Relaxed structures from a DFT study of the asymmetric 45.0° tilt grain boundary about [110], (-2 2 7)/(-5 5 3) in CsCl-type RuAl

They can include metastable forms and reference structures, such as a clean host or a free molecule. Learned potentials proposed many of the starting structures, and made any amorphous part.

A form of the boundary (260 Al and 260 Ru atoms), relaxed in r2SCAN:
520
Lattice="8.4373 0 0.0022 2.1093 16.0635 0.0082 -0.0189 -4.2034 51.6112" pbc="T T T"
Al 1.055 8.032 0
Ru 3.164 3.535 0.188
Ru 7.383 3.535 0.188
Al 3.164 15.07 0.398
Al 7.382 15.07 0.398
Ru 5.273 10.557 0.601
Ru 9.492 10.557 0.601
Al 3.164 6.069 0.783
Al 7.383 6.069 0.783
Ru 1.055 1.553 0.978
Ru 5.274 1.553 0.978
Al 5.273 13.094 1.186
Al 9.492 13.094 1.186
Ru 3.164 8.595 1.389
Ru 7.383 8.595 1.389
Al 1.055 4.098 1.562
Al 5.274 4.098 1.562
Ru 5.274 15.636 1.766
Ru 9.492 15.636 1.766
Al 3.164 11.116 1.983
Al 7.383 11.116 1.983
Ru 1.055 6.632 2.174
Ru 5.274 6.632 2.174
Al 3.165 2.121 2.342
Al 7.383 2.121 2.342
Ru 3.164 13.651 2.566
Ru 7.383 13.651 2.566
Al 5.274 9.154 2.776
Al 9.492 9.154 2.776
Ru 3.165 4.661 2.945
Ru 7.383 4.661 2.945
Al 1.055 0.137 3.134
Al 5.274 0.137 3.134
Ru 5.274 11.681 3.358
Ru 9.493 11.681 3.358
Al 3.165 7.193 3.561
Al 7.383 7.193 3.561
Ru 1.056 2.687 3.716
Ru 5.274 2.687 3.716
Al 5.274 14.221 3.93
Al 9.493 14.221 3.93
Ru 3.165 9.711 4.166
Ru 7.383 9.711 4.166
Al 1.056 5.229 4.328
Al 5.274 5.229 4.328
Ru 3.165 0.709 4.494
Ru 7.383 0.709 4.494
Al 3.165 12.223 4.751
Al 7.384 12.223 4.751
Ru 5.274 7.762 4.959
Ru 9.493 7.762 4.959
Al 3.165 3.249 5.09
Al 7.384 3.249 5.09
Ru 3.165 14.78 5.293
Ru 7.383 14.78 5.293
Al 5.274 10.269 5.561
Al 9.492 10.269 5.561
Ru 3.165 5.787 5.719
Ru 7.384 5.787 5.719
Al 1.056 1.264 5.862
Al 5.274 1.264 5.862
Ru 5.275 12.794 6.089
Ru 9.493 12.794 6.089
Al 3.165 8.313 6.363
Al 7.383 8.313 6.363
Ru 1.056 3.807 6.461
Ru 5.274 3.807 6.461
Al 5.274 15.366 6.634
Al 9.493 15.366 6.634
Ru 3.164 10.796 6.961
Ru 7.383 10.796 6.961
Al 1.056 6.376 7.094
Al 5.275 6.376 7.094
Ru 3.165 1.828 7.228
Ru 7.384 1.828 7.228
Al 3.165 13.37 7.436
Al 7.384 13.37 7.436
Al 3.165 4.363 7.84
Al 7.384 4.363 7.84
Ru 5.274 8.891 7.82
Ru 9.493 8.891 7.82
Ru 1.056 -0.146 8.024
Ru 5.274 -0.146 8.024
Al 5.274 11.376 8.299
Al 9.493 11.376 8.299
Ru 3.165 6.922 8.523
Ru 7.384 6.922 8.523
Al 1.056 2.326 8.599
Al 5.274 2.326 8.599
Ru 5.275 13.972 8.765
Ru 9.493 13.972 8.765
Ru 1.056 4.926 9.177
Ru 5.275 4.926 9.177
Al 3.165 0.405 9.382
Al 7.384 0.405 9.382
Al 3.165 9.402 9.376
Al 7.384 9.402 9.376
Ru 3.165 11.934 9.621
Ru 7.384 11.934 9.621
Ru 3.165 2.851 9.965
Ru 7.384 2.851 9.965
Al 5.275 7.468 9.964
Al 9.493 7.467 9.964
Al 3.166 14.496 10.14
Al 7.384 14.495 10.14
Al 3.166 5.389 10.569
Al 7.384 5.389 10.569
Al 5.274 12.652 10.731
Al 9.493 12.652 10.731
Ru 1.056 0.896 11.043
Ru 5.275 0.896 11.043
Al 1.056 3.433 11.044
Al 5.275 3.433 11.044
Ru 5.275 10.095 11.024
Ru 9.493 10.095 11.024
Ru 3.165 7.8 11.394
Ru 7.384 7.8 11.394
Ru 3.166 -0.889 11.558
Ru 7.385 -0.889 11.558
Ru 1.057 5.773 12.044
Ru 5.275 5.773 12.044
Al 3.166 11.497 12.069
Al 7.384 11.497 12.069
Al 3.166 1.789 12.399
Al 7.384 1.789 12.399
Al 5.275 8.18 12.834
Al 9.494 8.18 12.834
Ru 5.274 13.028 13.065
Ru 9.493 13.028 13.065
Al 3.165 14.552 13.169
Al 7.384 14.552 13.17
Ru 1.056 3.219 13.354
Ru 5.275 3.219 13.354
Ru 3.166 9.455 13.407
Ru 7.384 9.455 13.407
Al 3.166 4.681 13.509
Al 7.384 4.681 13.509
Ru 3.165 -0.31 13.992
Ru 7.383 -0.31 13.992
Al 5.275 10.724 14.067
Al 9.494 10.725 14.067
Ru 1.056 5.94 14.44
Ru 5.275 5.94 14.44
Ru 3.165 12.257 14.548
Ru 7.383 12.257 14.548
Al 1.056 1.025 14.563
Al 5.274 1.025 14.563
Al 3.165 7.359 14.874
Al 7.384 7.359 14.874
Ru 3.165 2.404 14.985
Ru 7.384 2.404 14.985
Ru 5.275 8.609 15.399
Ru 9.493 8.608 15.4
Al 5.274 13.597 15.454
Al 9.493 13.597 15.454
Ru 1.055 -1.112 15.836
Ru 5.274 -1.112 15.837
Al 1.056 3.743 15.803
Al 5.274 3.743 15.803
Al 3.165 10.041 15.999
Al 7.384 10.041 15.999
Ru 3.165 5.161 16.164
Ru 7.383 5.161 16.164
Al 3.165 0.264 16.534
Al 7.383 0.264 16.534
Ru 5.274 11.369 16.598
Ru 9.493 11.369 16.598
Al 1.055 6.519 16.966
Al 5.274 6.519 16.966
Ru 1.055 1.592 17.067
Ru 5.274 1.592 17.067
Al 3.165 12.748 17.201
Al 7.383 12.748 17.201
Ru 3.165 7.883 17.409
Ru 7.383 7.883 17.409
Al 3.165 2.978 17.597
Al 7.383 2.978 17.597
Ru 5.274 14.124 17.857
Ru 9.492 14.124 17.857
Al 5.274 9.22 17.987
Al 9.493 9.22 17.987
Ru 1.055 4.329 18.234
Ru 5.273 4.329 18.234
Al 1.055 -0.585 18.407
Al 5.274 -0.585 18.407
Ru 3.164 10.578 18.568
Ru 7.383 10.578 18.568
Al 3.164 5.695 18.763
Al 7.383 5.695 18.763
Ru 3.164 0.795 19.013
Ru 7.383 0.795 19.013
Al 5.274 11.926 19.151
Al 9.492 11.926 19.151
Ru 5.273 7.055 19.415
Ru 9.492 7.055 19.414
Al 1.055 2.146 19.585
Al 5.274 2.146 19.585
Ru 3.164 13.296 19.762
Ru 7.383 13.296 19.762
Al 3.164 8.412 19.949
Al 7.382 8.412 19.949
Ru 3.164 3.511 20.155
Ru 7.383 3.511 20.155
Al 3.164 -1.397 20.367
Al 7.382 -1.397 20.367
Ru 5.273 9.765 20.541
Ru 9.492 9.765 20.541
Al 1.054 4.862 20.756
Al 5.273 4.862 20.756
Ru 1.054 -0.039 20.948
Ru 5.273 -0.039 20.948
Al 3.163 11.118 21.114
Al 7.382 11.118 21.114
Ru 3.163 6.227 21.322
Ru 7.382 6.227 21.322
Al 3.163 1.327 21.534
Al 7.382 1.327 21.534
Ru 5.273 12.478 21.706
Ru 9.491 12.478 21.706
Al 5.273 7.587 21.929
Al 9.491 7.587 21.929
Ru 1.054 2.68 22.114
Ru 5.272 2.68 22.114
Al 3.163 13.841 22.298
Al 7.382 13.84 22.298
Ru 3.163 8.945 22.49
Ru 7.382 8.945 22.49
Al 3.163 4.043 22.69
Al 7.382 4.043 22.69
Ru 3.163 -0.861 22.891
Ru 7.381 -0.861 22.891
Al 5.272 10.302 23.075
Al 9.491 10.302 23.075
Ru 1.053 5.401 23.279
Ru 5.272 5.401 23.279
Al 1.053 0.5 23.476
Al 5.272 0.5 23.476
Ru 3.162 11.662 23.655
Ru 7.381 11.662 23.655
Al 3.162 6.763 23.855
Al 7.381 6.763 23.855
Ru 3.162 1.861 24.06
Ru 7.381 1.861 24.06
Al 5.271 13.021 24.243
Al 9.49 13.021 24.243
Ru 5.272 8.124 24.446
Ru 9.49 8.124 24.446
Al 1.052 3.22 24.64
Al 5.271 3.22 24.64
Ru 1.052 -1.681 24.834
Ru 5.271 -1.681 24.834
Al 3.162 9.484 25.022
Al 7.381 9.484 25.022
Ru 3.161 4.582 25.224
Ru 7.38 4.582 25.224
Al 3.161 -0.317 25.423
Al 7.38 -0.317 25.423
Ru 5.271 10.844 25.606
Ru 9.489 10.844 25.606
Al 1.052 5.942 25.807
Al 5.271 5.942 25.807
Ru 1.052 1.041 26.007
Ru 5.27 1.041 26.007
Al 3.161 12.202 26.19
Al 7.38 12.202 26.19
Ru 3.161 7.303 26.389
Ru 7.38 7.303 26.389
Al 3.161 2.401 26.591
Al 7.379 2.401 26.591
Ru 5.27 13.566 26.779
Ru 9.489 13.566 26.779
Al 5.27 8.665 26.973
Al 9.489 8.665 26.973
Ru 1.051 3.761 27.168
Ru 5.27 3.761 27.168
Al 1.051 -1.137 27.37
Al 5.27 -1.137 27.37
Ru 3.16 10.024 27.553
Ru 7.379 10.024 27.553
Al 3.16 5.121 27.758
Al 7.379 5.121 27.758
Ru 3.16 0.223 27.958
Ru 7.379 0.223 27.958
Al 5.269 11.385 28.137
Al 9.488 11.385 28.137
Ru 5.269 6.484 28.334
Ru 9.488 6.484 28.334
Al 1.05 1.583 28.539
Al 5.269 1.583 28.539
Ru 3.16 12.746 28.722
Ru 7.378 12.746 28.722
Al 3.16 7.842 28.924
Al 7.378 7.842 28.924
Ru 3.159 2.939 29.124
Ru 7.378 2.939 29.124
Al 3.159 -1.956 29.315
Al 7.378 -1.956 29.315
Ru 5.269 9.204 29.5
Ru 9.487 9.204 29.5
Al 1.05 4.298 29.684
Al 5.268 4.298 29.684
Ru 1.05 -0.593 29.907
Ru 5.269 -0.593 29.907
Al 3.159 10.557 30.079
Al 7.378 10.557 30.079
Ru 3.159 5.658 30.291
Ru 7.378 5.658 30.291
Al 3.159 0.766 30.5
Al 7.378 0.766 30.5
Ru 5.268 11.923 30.665
Ru 9.487 11.923 30.665
Al 5.268 7.022 30.857
Al 9.487 7.022 30.857
Ru 1.05 2.12 31.072
Ru 5.268 2.12 31.072
Al 3.159 13.281 31.247
Al 7.377 13.281 31.246
Ru 3.158 8.373 31.458
Ru 7.377 8.373 31.458
Al 3.159 3.473 31.664
Al 7.378 3.473 31.664
Ru 3.158 -1.412 31.851
Ru 7.377 -1.412 31.851
Al 5.267 9.738 32.028
Al 9.486 9.738 32.028
Ru 1.05 4.83 32.199
Ru 5.268 4.83 32.199
Al 1.049 -0.042 32.462
Al 5.268 -0.042 32.462
Ru 3.158 11.09 32.6
Ru 7.377 11.09 32.6
Al 3.158 6.19 32.85
Al 7.377 6.19 32.85
Ru 3.158 1.306 33.045
Ru 7.377 1.306 33.045
Al 5.267 12.469 33.206
Al 9.486 12.469 33.206
Ru 5.268 7.556 33.379
Ru 9.486 7.556 33.379
Al 1.049 2.665 33.627
Al 5.267 2.665 33.627
Ru 1.049 -2.24 33.756
Ru 5.268 -2.24 33.756
Al 3.158 8.906 34.016
Al 7.377 8.906 34.016
Ru 3.158 4.002 34.205
Ru 7.377 4.002 34.205
Al 3.158 -0.864 34.412
Al 7.376 -0.864 34.412
Ru 5.267 10.293 34.547
Ru 9.486 10.293 34.547
Al 5.267 5.366 34.647
Al 9.486 5.366 34.647
Ru 1.048 0.516 35.015
Ru 5.267 0.516 35.016
Al 3.158 11.621 35.079
Al 7.376 11.621 35.079
Ru 3.158 6.724 35.449
Ru 7.376 6.724 35.449
Al 3.158 1.843 35.614
Al 7.376 1.843 35.614
Al 5.267 8.141 35.81
Al 9.486 8.141 35.81
Ru 5.267 12.997 35.777
Ru 9.486 12.997 35.777
Al 1.048 -1.713 36.159
Al 5.267 -1.712 36.159
Ru 1.048 3.277 36.214
Ru 5.267 3.276 36.214
Ru 3.157 9.481 36.628
Ru 7.376 9.481 36.628
Al 3.157 4.526 36.74
Al 7.376 4.526 36.74
Ru 3.158 -0.372 37.066
Ru 7.376 -0.372 37.066
Al 5.267 10.86 37.05
Al 9.485 10.86 37.05
Ru 5.267 5.945 37.173
Ru 9.485 5.945 37.173
Al 1.048 1.16 37.546
Al 5.266 1.161 37.546
Ru 3.158 12.195 37.621
Ru 7.376 12.195 37.621
Al 3.157 7.204 38.104
Al 7.375 7.204 38.104
Ru 3.157 2.43 38.206
Ru 7.375 2.43 38.206
Ru 5.266 8.666 38.259
Ru 9.485 8.666 38.259
Al 3.158 -2.667 38.444
Al 7.376 -2.667 38.444
Ru 1.048 -1.144 38.549
Ru 5.267 -1.143 38.548
Al 1.048 3.705 38.78
Al 5.266 3.704 38.779
Al 3.157 10.096 39.214
Al 7.375 10.096 39.214
Al 3.157 0.388 39.544
Al 7.376 0.388 39.544
Ru 5.266 6.112 39.569
Ru 9.485 6.112 39.569
Ru 3.157 12.774 40.055
Ru 7.375 12.774 40.055
Ru 3.157 4.085 40.22
Ru 7.376 4.085 40.22
Ru 1.048 1.789 40.59
Ru 5.266 1.789 40.589
Al 5.267 8.452 40.569
Al 9.485 8.452 40.569
Ru 5.267 10.989 40.571
Ru 9.485 10.989 40.57
Al 1.048 -0.767 40.882
Al 5.267 -0.767 40.882
Al 3.157 6.496 41.044
Al 7.375 6.496 41.044
Al 3.157 -2.611 41.473
Al 7.375 -2.611 41.473
Al 1.048 4.417 41.65
Al 5.266 4.417 41.649
Ru 3.157 9.034 41.648
Ru 7.376 9.034 41.648
Ru 3.157 -0.05 41.992
Ru 7.376 -0.05 41.992
Al 3.157 2.482 42.238
Al 7.376 2.482 42.238
Al 3.158 11.48 42.231
Al 7.376 11.48 42.231
Ru 5.266 6.958 42.437
Ru 9.485 6.958 42.437
Ru 1.048 -2.087 42.848
Ru 5.266 -2.087 42.848
Al 5.267 9.559 43.014
Al 9.485 9.559 43.014
Ru 3.157 4.963 43.09
Ru 7.376 4.963 43.09
Al 1.048 0.509 43.315
Al 5.267 0.509 43.315
Ru 5.267 12.031 43.589
Ru 9.486 12.031 43.589
Ru 1.048 2.994 43.794
Ru 5.267 2.994 43.794
Al 3.157 7.521 43.773
Al 7.376 7.521 43.773
Al 3.157 -1.485 44.177
Al 7.376 -1.485 44.177
Ru 3.157 10.057 44.385
Ru 7.376 10.057 44.385
Al 5.267 5.509 44.519
Al 9.485 5.509 44.519
Ru 3.158 1.089 44.652
Ru 7.377 1.089 44.652
Al 1.048 -3.482 44.979
Al 5.267 -3.482 44.979
Al 3.158 3.572 45.25
Al 7.376 3.572 45.25
Ru 5.267 8.078 45.152
Ru 9.485 8.078 45.152
Ru 1.048 -0.909 45.524
Ru 5.267 -0.909 45.524
Al 5.267 10.621 45.751
Al 9.486 10.621 45.751
Ru 3.157 6.097 45.895
Ru 7.376 6.097 45.895
Al 1.049 1.616 46.052
Al 5.267 1.616 46.052
Ru 3.158 -2.895 46.321
Ru 7.376 -2.895 46.321
Al 3.157 8.636 46.523
Al 7.376 8.636 46.523
Ru 1.048 4.123 46.654
Ru 5.267 4.123 46.654
Al 3.157 -0.339 46.862
Al 7.376 -0.339 46.862
Ru 3.158 11.176 47.119
Ru 7.376 11.176 47.119
Al 5.267 6.656 47.285
Al 9.486 6.656 47.285
Ru 3.158 2.174 47.447
Ru 7.377 2.174 47.447
Al 1.049 -2.336 47.683
Al 5.267 -2.336 47.683
Ru 5.267 9.198 47.897
Ru 9.486 9.198 47.898
Al 3.158 4.692 48.052
Al 7.376 4.692 48.052
Ru 1.048 0.204 48.255
Ru 5.267 0.204 48.255
Al 5.267 11.748 48.479
Al 9.486 11.748 48.479
Ru 3.158 7.223 48.669
Ru 7.376 7.223 48.669
Al 1.049 2.731 48.837
Al 5.267 2.731 48.837
Ru 3.158 -1.766 49.048
Ru 7.377 -1.766 49.048
Al 3.158 9.763 49.271
Al 7.376 9.763 49.271
Ru 5.267 5.252 49.439
Ru 9.486 5.252 49.439
Al 3.158 0.769 49.63
Al 7.377 0.769 49.63
Ru 1.049 -3.751 49.847
Ru 5.267 -3.751 49.847
Al 5.267 7.786 50.051
Al 9.486 7.786 50.051
Ru 3.158 3.29 50.224
Ru 7.377 3.29 50.224
Al 1.049 -1.209 50.427
Al 5.268 -1.209 50.427
Ru 5.267 10.332 50.636
Ru 9.486 10.332 50.636
Al 3.158 5.816 50.83
Al 7.377 5.816 50.83
Ru 1.049 1.328 51.012
Ru 5.268 1.328 51.012
Al 3.159 -3.185 51.215
Al 7.377 -3.185 51.215
Ru 3.158 8.35 51.425
Ru 7.377 8.35 51.425
Al 5.254 3.828 51.611
